Relaxed structures from a DFT study of randomly placed O atoms on C sites in TiC (Fm-3m); 2.9 per 100 lattice sites, or 6% of the C sites

They can include metastable forms, forms that only their symmetry keeps from distorting, and reference structures, such as a clean host or a free molecule. Many lattices were held, and may come from another functional. Learned potentials proposed many of the starting structures, and made any amorphous part.

A periodic cell (98 C, 6 O and 104 Ti atoms), relaxed in PBEsol with the lattice free:
208
Lattice="6.4407 -8.5859 6.4413 -10.7419 -6.4449 0.0002 4.2942 -6.4403 -10.7371" pbc="T T T"
C -4.298 -15.029 -8.591
Ti -4.301 -12.888 -8.585
C -2.152 -12.879 -8.58
Ti -0.003 -12.879 -8.597
C -4.294 -10.727 -8.588
Ti -2.151 -10.734 -8.633
C -0.012 -10.739 -8.58
Ti 2.15 -10.735 -8.594
C -2.16 -8.597 -8.59
Ti 0.003 -8.588 -8.588
C 2.143 -8.586 -8.588
Ti 4.291 -8.585 -8.593
Ti 2.146 -6.445 -8.596
C 4.293 -6.437 -8.589
Ti 0.001 -15.038 -6.483
C -4.29 -8.584 -6.456
Ti 2.148 -4.297 -6.483
Ti -2.162 -17.175 -6.444
C 0.001 -17.168 -6.428
Ti -4.309 -15.039 -6.447
C -2.142 -15.021 -6.434
C 2.134 -15.034 -6.424
C -4.29 -12.872 -6.44
Ti -2.151 -12.922 -6.446
C -0.011 -12.881 -6.429
Ti 2.15 -12.88 -6.447
C 4.292 -12.879 -6.441
Ti 6.439 -12.878 -6.44
C -6.444 -10.734 -6.433
Ti -4.334 -10.743 -6.44
O -2.159 -10.732 -6.444
Ti 0.04 -10.729 -6.449
C 2.134 -10.734 -6.438
Ti 4.295 -10.735 -6.447
C 6.444 -10.731 -6.445
Ti -2.14 -8.556 -6.435
C -0.015 -8.598 -6.443
Ti 2.154 -8.592 -6.447
C 4.295 -8.584 -6.439
Ti 0.009 -6.439 -6.442
C 2.144 -6.433 -6.429
Ti 4.29 -6.443 -6.443
Ti 2.14 -19.373 -4.301
C 0.002 -19.303 -4.295
C -2.135 -17.17 -4.296
Ti -0.065 -17.23 -4.297
Ti 4.342 -17.175 -4.304
C 6.425 -17.176 -4.297
O 2.119 -17.146 -4.288
O 0.016 -15.054 -4.293
C -4.289 -15.03 -4.296
Ti -2.202 -15.032 -4.292
Ti 2.208 -14.978 -4.304
C 4.271 -15.036 -4.292
Ti 6.445 -15.024 -4.295
C 8.586 -15.022 -4.296
Ti -4.301 -12.884 -4.302
C -2.142 -12.888 -4.299
C 2.137 -12.901 -4.284
Ti 4.304 -12.868 -4.305
C 6.439 -12.88 -4.295
Ti 8.576 -12.892 -4.3
Ti -0.011 -12.832 -4.306
Ti -6.417 -10.733 -4.294
C -4.3 -10.736 -4.307
C -0.013 -10.749 -4.305
Ti 2.156 -10.724 -4.298
C 4.29 -10.733 -4.292
Ti 6.435 -10.734 -4.297
C -6.453 -8.602 -4.298
Ti -4.295 -8.591 -4.289
C -2.152 -8.6 -4.307
Ti -0.005 -8.594 -4.293
C 2.144 -8.582 -4.293
Ti 4.296 -8.594 -4.302
Ti 2.141 -6.483 -4.302
C -4.296 -6.437 -4.309
Ti -2.152 -6.439 -4.289
C 0.007 -6.435 -4.295
C 4.288 -6.431 -4.285
Ti -0.031 -4.295 -4.288
O 2.147 -4.294 -4.294
Ti -2.158 -10.728 -4.25
Ti -0.011 -19.329 -2.153
C 0.002 -17.17 -2.164
C -2.143 -15.031 -2.157
C 2.137 -15.027 -2.156
Ti -2.151 -12.887 -2.15
Ti 2.143 -12.877 -2.184
Ti 6.444 -12.88 -2.157
C -2.155 -10.738 -2.159
Ti 4.295 -10.739 -2.15
C -8.594 -8.596 -2.155
Ti -6.446 -8.585 -2.151
C -2.148 -6.444 -2.151
Ti -0.007 -6.442 -2.15
Ti 4.294 -6.44 -2.188
C 0.006 -4.295 -2.158
Ti -2.16 -17.175 -2.149
Ti 2.141 -17.181 -2.114
Ti -4.307 -15.032 -2.143
Ti -0.004 -15.03 -2.11
Ti 4.299 -15.022 -2.146
C 6.436 -15.029 -2.147
C -4.305 -12.883 -2.139
C 0.002 -12.891 -2.147
C 4.285 -12.88 -2.134
C 8.587 -12.88 -2.136
C -6.453 -10.744 -2.149
Ti -4.298 -10.738 -2.136
Ti -0.001 -10.731 -2.137
C 2.142 -10.743 -2.142
C 6.443 -10.734 -2.147
C -4.299 -8.587 -2.149
Ti -2.152 -8.587 -2.14
C -0.003 -8.593 -2.149
Ti 2.146 -8.589 -2.148
C 4.295 -8.578 -2.139
C -6.446 -6.445 -2.146
Ti -4.297 -6.449 -2.141
C 2.154 -6.437 -2.147
Ti -2.15 -4.296 -2.137
Ti 2.147 -4.294 -2.104
Ti -0.002 -2.148 -2.146
C -2.152 -17.183 0.006
Ti -0.018 -17.182 0.011
Ti 2.145 -15.059 0.015
C -4.305 -15.024 -0.002
Ti -2.157 -15.033 0.004
C 0.005 -15.023 -0.012
C 4.281 -15.032 -0.003
Ti -4.263 -12.886 -0.002
C -2.152 -12.886 -0.001
Ti -0.047 -12.88 0.008
O 2.148 -12.887 -0.008
Ti 4.329 -12.881 -0.005
C 6.437 -12.88 0.01
Ti -6.448 -10.697 0.006
C -4.307 -10.744 -0.001
Ti -2.153 -10.729 0.003
C 0.003 -10.747 -0.002
Ti 2.144 -10.703 0.001
C 4.283 -10.73 0
Ti 6.447 -10.738 0.002
Ti -8.601 -8.585 0.004
C -6.447 -8.598 0.004
Ti -4.296 -8.584 -0.001
C -2.15 -8.594 0.002
Ti -0.01 -8.585 -0.001
C 2.153 -8.592 -0.003
Ti 4.296 -8.62 0.001
Ti -6.442 -6.452 -0.006
C -8.594 -6.431 -0.001
C -4.301 -6.442 0.001
Ti -2.148 -6.439 0.001
C 0.009 -6.445 -0.002
Ti 2.103 -6.444 0.007
O 4.294 -6.443 -0.001
C -6.46 -4.284 0.009
Ti -4.287 -4.301 -0.006
C -2.15 -4.295 -0.003
Ti -0.007 -4.29 0.006
C 2.157 -4.303 -0.011
Ti -2.15 -2.15 0
C 0.002 -2.146 0
Ti -0.007 -0.009 0.001
Ti -4.306 -15.027 2.149
C -2.152 -15.038 2.145
Ti -0.003 -15.021 2.149
C -4.306 -12.884 2.14
Ti -2.153 -12.885 2.15
C 0 -12.886 2.136
C 4.295 -12.881 2.136
C -6.445 -10.743 2.137
Ti -4.302 -10.739 2.136
Ti -0.002 -10.736 2.143
C 2.144 -10.745 2.137
Ti 4.288 -10.737 2.149
C 6.449 -10.741 2.146
Ti -6.45 -8.588 2.139
Ti -2.148 -8.586 2.136
C -0.005 -8.591 2.149
C 4.295 -8.58 2.136
Ti -0.009 -6.441 2.149
C 2.154 -6.443 2.134
C -0.002 -4.294 2.144
Ti 2.144 -4.292 2.145
Ti -2.156 -17.139 2.151
Ti 2.143 -12.881 2.189
C -2.152 -10.738 2.157
C -4.298 -8.589 2.16
Ti 2.145 -8.582 2.15
C -2.149 -6.444 2.15
Ti 4.292 -6.439 2.185
C -4.301 -15.028 4.293
Ti -2.154 -15.031 4.295
Ti -4.302 -12.89 4.295
C -2.154 -12.877 4.303
Ti -0.007 -12.883 4.301
C 2.144 -12.882 4.285
Ti -2.151 -10.737 4.255
C -0.014 -10.736 4.304
Ti 2.152 -10.731 4.295
C 4.289 -10.732 4.291
Ti 0.007 -8.589 4.286
C 2.142 -8.589 4.292
Ti 4.293 -8.589 4.3
C 4.292 -6.439 4.284

A periodic cell (98 C, 6 O and 104 Ti atoms), relaxed in PBEsol with the lattice free:
208
Lattice="-10.7402 0.0011 -6.4441 -4.2953 8.5882 8.5891 4.2935 8.5872 -8.5891" pbc="T T T"
C -6.441 8.595 -12.881
Ti -4.344 8.593 -12.875
C -4.29 8.586 -10.751
C -8.583 4.294 -10.73
Ti -8.596 6.436 -10.73
C -6.447 6.436 -10.728
Ti -4.298 6.439 -10.738
Ti -6.454 8.592 -10.743
Ti -2.151 8.595 -10.691
C -0.008 8.587 -10.746
Ti -8.601 10.729 -10.707
C -6.456 10.735 -10.729
Ti -4.289 10.737 -10.742
Ti -8.642 4.297 -8.589
O -6.44 4.29 -8.591
C -8.583 6.436 -8.593
C -4.308 6.432 -8.592
Ti -2.143 6.444 -8.577
Ti -6.448 6.473 -8.596
Ti -8.6 8.59 -8.581
C -6.445 8.592 -8.582
Ti -4.297 8.591 -8.584
C -2.153 8.583 -8.605
Ti 0.003 8.589 -8.583
C 2.147 8.597 -8.578
C -8.584 10.748 -8.595
Ti -6.436 10.727 -8.633
C -4.31 10.735 -8.584
Ti -2.144 10.741 -8.591
Ti -8.605 12.843 -8.591
C -6.456 12.888 -8.57
C -8.581 4.295 -6.455
C -4.307 4.297 -6.454
Ti -6.447 12.935 -6.513
C -6.448 2.145 -6.441
Ti -8.586 2.155 -6.443
Ti -6.445 4.298 -6.407
Ti -2.144 4.288 -6.438
C -10.739 6.443 -6.44
Ti -8.595 6.435 -6.445
C -6.446 6.449 -6.45
Ti -4.294 6.433 -6.446
C -2.149 6.443 -6.449
Ti -0.005 6.432 -6.44
C 2.152 6.452 -6.444
Ti -6.447 8.546 -6.44
Ti 2.14 8.546 -6.439
C -8.582 8.602 -6.448
C -4.305 8.598 -6.446
Ti -2.149 8.582 -6.44
C 0.004 8.598 -6.445
C -10.731 10.737 -6.443
Ti -8.637 10.729 -6.435
Ti -4.259 10.736 -6.442
C -2.15 10.733 -6.446
Ti -0.041 10.734 -6.444
O 2.152 10.739 -6.43
O -6.445 10.757 -6.425
C -8.576 12.883 -6.445
C -4.313 12.873 -6.436
Ti -2.143 12.89 -6.447
C -10.733 15.028 -6.447
Ti -8.599 15.039 -6.399
C -6.454 15.016 -6.438
C -8.592 2.135 -4.297
C -4.309 2.137 -4.294
Ti -10.708 2.159 -4.3
Ti -6.44 2.192 -4.298
C -10.745 4.283 -4.295
Ti -8.593 4.308 -4.288
C -6.446 4.283 -4.307
Ti -4.289 4.301 -4.291
C -2.151 4.291 -4.296
Ti -0.007 4.295 -4.297
Ti -10.738 6.447 -4.304
C -8.594 6.44 -4.296
Ti -6.44 6.437 -4.291
C -4.299 6.439 -4.296
Ti -2.147 6.441 -4.296
C -0.002 6.44 -4.296
C -10.739 8.59 -4.293
Ti -8.599 8.581 -4.294
C -6.445 8.609 -4.304
Ti -4.29 8.579 -4.296
C -2.152 8.589 -4.296
Ti -0.003 8.585 -4.294
C 2.148 8.601 -4.304
Ti -10.758 10.726 -4.298
C -8.575 10.75 -4.308
C -4.315 10.745 -4.305
Ti -2.143 10.728 -4.289
C 0.003 10.736 -4.303
C -10.728 12.887 -4.284
Ti -8.637 12.868 -4.296
O -6.451 12.91 -4.305
Ti -4.251 12.874 -4.298
C -2.163 12.884 -4.294
Ti -0.001 12.88 -4.296
C 2.145 12.881 -4.293
Ti -10.757 15.024 -4.297
C -8.576 15.032 -4.311
Ti -6.435 15.037 -4.283
C -4.32 15.029 -4.298
Ti -6.444 10.67 -4.243
C -6.445 2.135 -2.158
Ti -4.298 2.149 -2.157
Ti -0.01 2.153 -2.152
Ti -10.743 4.298 -2.154
C -8.592 4.293 -2.151
C -4.297 4.292 -2.15
Ti -2.151 4.301 -2.153
Ti -8.583 6.442 -2.154
C -6.444 6.443 -2.153
Ti -10.741 8.587 -2.153
C -6.443 10.746 -2.173
Ti -10.749 12.88 -2.184
C -8.592 12.883 -2.152
C -4.304 12.882 -2.156
C -6.444 15.023 -2.176
C -2.145 2.145 -2.135
Ti -6.442 4.299 -2.148
C 0.009 4.291 -2.148
C -10.749 6.44 -2.134
Ti -4.293 6.44 -2.148
C -2.144 6.437 -2.145
Ti -0.008 6.443 -2.146
C -12.889 8.578 -2.138
C -8.592 8.591 -2.148
Ti -6.442 8.576 -2.14
C -4.295 8.588 -2.147
Ti -2.151 8.586 -2.149
C 0.002 8.589 -2.147
C -10.741 10.743 -2.139
Ti -8.596 10.735 -2.143
Ti -4.296 10.731 -2.141
C -2.144 10.736 -2.15
Ti -0.016 10.727 -2.141
Ti -6.438 12.877 -2.102
Ti -2.151 12.875 -2.147
C 0.01 12.891 -2.144
Ti -4.298 15.028 -2.147
C -2.138 15.031 -2.147
Ti -0.044 15.028 -2.146
Ti -0.006 0.005 -0.002
C -4.292 2.147 0.008
Ti -2.147 2.148 -0.043
C -0.008 2.146 0.012
Ti -8.578 4.292 -0.009
C -6.449 4.292 -0.001
Ti -4.294 4.295 -0.003
C -2.147 4.285 0.013
Ti -0.009 4.293 0.007
O -12.891 6.442 -0.011
C -8.603 6.445 -0.003
Ti -6.438 6.439 -0.002
C -4.296 6.441 0.002
Ti -2.149 6.446 -0.004
Ti -10.688 6.452 -0.023
Ti -12.9 8.627 -0.009
C -10.749 8.589 0.011
Ti -8.575 8.587 -0.009
C -6.45 8.594 -0.003
Ti -4.292 8.586 -0.002
C -2.147 8.585 0.005
Ti -0.009 8.582 0.001
C -12.88 10.731 -0.001
Ti -10.735 10.71 -0.006
C -8.606 10.744 -0.003
Ti -6.435 10.727 0.008
C -4.299 10.736 -0.003
Ti -2.152 10.734 0.003
Ti -8.551 12.884 0.004
C -6.455 12.883 -0.017
Ti -4.292 12.88 0.004
C -2.146 12.883 0.003
Ti -0.014 12.884 -0.003
C -4.298 15.028 -0.002
Ti -2.157 15.023 0
C -4.29 4.284 2.147
Ti -2.152 4.334 2.143
C -6.444 6.438 2.146
Ti -4.3 6.449 2.139
Ti -8.583 6.451 2.147
C -12.877 8.578 2.146
Ti -10.74 8.593 2.099
Ti -6.437 8.592 2.143
C -4.298 8.586 2.148
Ti -2.151 8.591 2.143
Ti -8.591 10.736 2.145
C -6.445 10.737 2.143
Ti -4.297 10.735 2.146
C -2.144 10.734 2.149
C -4.297 12.884 2.145
Ti -2.156 12.879 2.142
C -2.148 6.429 2.161
C -8.601 8.586 2.155
Ti -6.433 6.44 4.29
C -4.293 6.441 4.302
Ti -2.149 6.449 4.26
O -10.742 8.547 4.29
Ti -8.543 8.596 4.293
C -6.456 8.587 4.298
Ti -4.295 8.59 4.293
Ti -6.438 10.741 4.291
C -4.299 10.734 4.296
Ti -2.151 10.741 4.293
Ti -6.447 8.588 6.437
C -4.284 8.582 6.444

A periodic cell (98 C, 6 O and 104 Ti atoms), relaxed in PBEsol with the lattice free:
208
Lattice="-0.0004 -8.5926 8.5955 -4.2996 8.5857 8.5888 -12.8867 -2.1437 -2.1439" pbc="T T T"
C -12.888 -2.144 0.001
Ti -10.741 -2.149 0.003
C -8.589 -2.142 0.005
Ti -6.451 -2.147 0.003
Ti -12.881 -0.006 0.001
Ti -8.599 -0.004 0.005
Ti -4.297 -0.006 -0.001
Ti -6.448 -4.288 2.15
Ti -4.297 -2.151 2.107
Ti -12.876 -2.144 2.148
Ti -8.598 -2.144 2.149
C -12.9 -0.003 2.149
Ti -10.738 -0.001 2.149
C -8.591 0.004 2.15
Ti -2.148 -0.008 2.149
Ti -8.605 2.143 2.148
C -12.9 -4.303 2.162
Ti -10.736 -4.294 2.15
C -8.591 -4.294 2.158
C -10.743 -2.147 2.152
C -6.434 -2.143 2.163
C -2.159 -2.149 2.158
Ti -6.446 -0.004 2.159
C -4.296 0.004 2.162
Ti -12.881 2.149 2.154
C -2.16 2.149 2.153
O -12.891 -6.442 4.304
Ti -10.704 -6.445 4.301
C -8.597 -6.439 4.302
Ti -12.879 -4.253 4.302
C -10.745 -4.302 4.303
Ti -8.599 -4.294 4.295
C -6.431 -4.285 4.316
Ti -4.302 -4.341 4.286
C -2.151 -4.304 4.31
C -12.888 -2.158 4.3
Ti -2.097 -2.155 4.292
Ti -10.742 -2.141 4.298
C -8.579 -2.147 4.302
Ti -6.494 -2.142 4.292
O -4.297 -2.107 4.302
Ti -12.882 0.002 4.302
C -10.74 -0.002 4.298
Ti -8.607 0.004 4.299
C -6.427 0 4.298
Ti -4.293 0.002 4.297
C -2.168 -0.004 4.296
Ti -15.035 2.146 4.299
C -12.89 2.147 4.296
Ti -10.749 2.148 4.299
C -8.583 2.147 4.298
Ti -6.501 2.142 4.312
O -4.297 2.103 4.296
Ti -2.1 2.145 4.293
Ti -12.89 4.29 4.301
Ti -8.612 4.295 4.304
C -2.164 4.283 4.288
C -12.893 -8.581 6.443
Ti -10.737 -8.589 6.448
C -8.589 -8.587 6.45
Ti -4.301 -6.451 6.449
C -10.748 -6.442 6.441
C -2.142 -6.448 6.436
C -12.893 -4.305 6.437
Ti -10.741 -4.296 6.447
Ti -6.446 -4.294 6.402
C -4.291 -4.286 6.449
Ti -2.183 -4.287 6.444
C -2.153 -2.162 6.438
Ti -12.885 -2.139 6.447
Ti -8.605 -2.147 6.447
C -12.891 -0.005 6.444
Ti -10.741 0.001 6.448
C -8.594 -0.001 6.449
Ti -6.446 0.012 6.437
C -4.296 -0.006 6.43
Ti -2.15 0.003 6.438
C -15.04 2.145 6.447
Ti -12.889 2.148 6.443
C -10.742 2.146 6.446
C -6.436 2.144 6.434
C -2.159 2.141 6.433
Ti -15.033 4.294 6.446
C -12.89 4.295 6.445
Ti -10.746 4.294 6.45
C -8.593 4.295 6.446
C -4.298 4.283 6.43
Ti -12.892 6.441 6.446
Ti -8.603 6.438 6.448
Ti -4.289 6.441 6.448
Ti -6.453 -8.598 6.452
Ti -12.883 -6.445 6.487
Ti -8.588 -6.44 6.454
C -6.443 -6.428 6.464
C -8.583 -4.294 6.458
C -6.434 -2.154 6.462
C -10.738 -2.15 6.451
Ti -4.298 -2.147 6.486
Ti -15.03 0.001 6.452
Ti -8.606 2.147 6.45
Ti -4.295 2.152 6.487
Ti -6.444 4.282 6.453
Ti -17.179 6.434 6.451
Ti -6.457 -2.091 8.544
C -10.742 -8.587 8.597
C -6.443 -8.574 8.596
C -2.152 -8.59 8.58
Ti -6.451 -6.494 8.59
C -12.89 -6.442 8.586
Ti -10.747 -6.448 8.601
C -8.582 -6.433 8.599
C -4.306 -6.434 8.607
Ti -2.135 -6.446 8.593
Ti -12.886 -4.294 8.603
C -10.73 -4.296 8.596
Ti -8.633 -4.294 8.6
O -6.439 -4.267 8.623
Ti -4.259 -4.297 8.602
C -2.155 -4.301 8.581
C -12.887 -2.153 8.594
C -8.573 -2.155 8.602
C -4.315 -2.158 8.59
Ti -15.022 -2.145 8.59
Ti -10.755 -2.145 8.593
Ti -2.129 -2.146 8.596
C -15.04 -0.006 8.592
Ti -12.891 0.004 8.595
C -10.739 -0.005 8.597
Ti -8.607 0.007 8.588
C -6.446 -0.018 8.61
Ti -4.285 0.004 8.593
C -2.153 -0.008 8.594
Ti -15.033 2.147 8.586
C -12.892 2.144 8.596
C -8.593 2.146 8.594
C -4.298 2.139 8.58
Ti -10.747 2.151 8.594
Ti -6.453 2.157 8.589
Ti -17.18 4.293 8.582
C -15.041 4.292 8.593
Ti -12.891 4.294 8.593
C -10.742 4.294 8.596
Ti -8.6 4.289 8.584
C -6.447 4.291 8.593
Ti -4.297 4.293 8.592
C -8.595 6.445 8.603
Ti -6.442 6.431 8.591
C -4.303 6.438 8.588
C -10.742 -6.443 10.742
C -6.435 -6.424 10.75
Ti -4.289 -6.449 10.697
Ti -15.019 -4.293 10.747
C -12.891 -4.299 10.74
Ti -10.75 -4.298 10.748
C -8.576 -4.289 10.736
C -4.311 -4.297 10.737
C -15.05 -2.153 10.742
O -6.445 -2.15 10.735
C -2.16 -2.153 10.736
Ti -12.887 -2.147 10.746
C -10.73 -2.149 10.744
Ti -8.632 -2.149 10.745
Ti -4.255 -2.148 10.736
Ti -15.031 0 10.743
C -12.89 -0.004 10.743
Ti -10.755 0 10.737
C -4.314 -0.015 10.746
Ti -6.449 0.06 10.689
Ti -17.17 2.141 10.695
Ti -12.886 2.149 10.738
C -10.743 2.143 10.746
Ti -8.604 2.145 10.739
C -6.447 2.122 10.744
Ti -4.294 2.144 10.734
Ti -6.452 4.297 10.725
C -4.301 4.286 10.747
Ti -6.447 -4.361 10.799
Ti -2.14 -4.306 10.754
C -8.578 -0.008 10.751
C -15.053 2.142 10.751
C -8.593 4.298 10.756
C -15.04 -4.295 12.889
C -10.736 -4.295 12.89
C -6.436 -4.292 12.874
Ti -4.287 -4.258 12.9
Ti -15.028 -2.157 12.895
Ti -10.754 -2.157 12.894
C -4.316 -2.158 12.879
C -12.888 -2.148 12.89
C -8.573 -2.145 12.884
C -15.047 0.006 12.89
Ti -12.888 -0.008 12.893
C -10.733 0.003 12.893
Ti -8.636 -0.005 12.889
O -6.449 -0.035 12.859
Ti -4.252 -0.015 12.879
Ti -10.753 2.136 12.882
C -8.586 2.15 12.889
C -4.311 2.141 12.893
Ti -6.439 2.181 12.891
Ti -6.457 -2.19 12.957
C -15.041 -2.15 15.036
C -10.74 -2.146 15.04
C -6.449 -2.144 15.018
C -8.585 0.001 15.032
C -4.309 0.002 15.024
Ti -4.297 2.096 15.029
Ti -6.452 -0.011 15.089
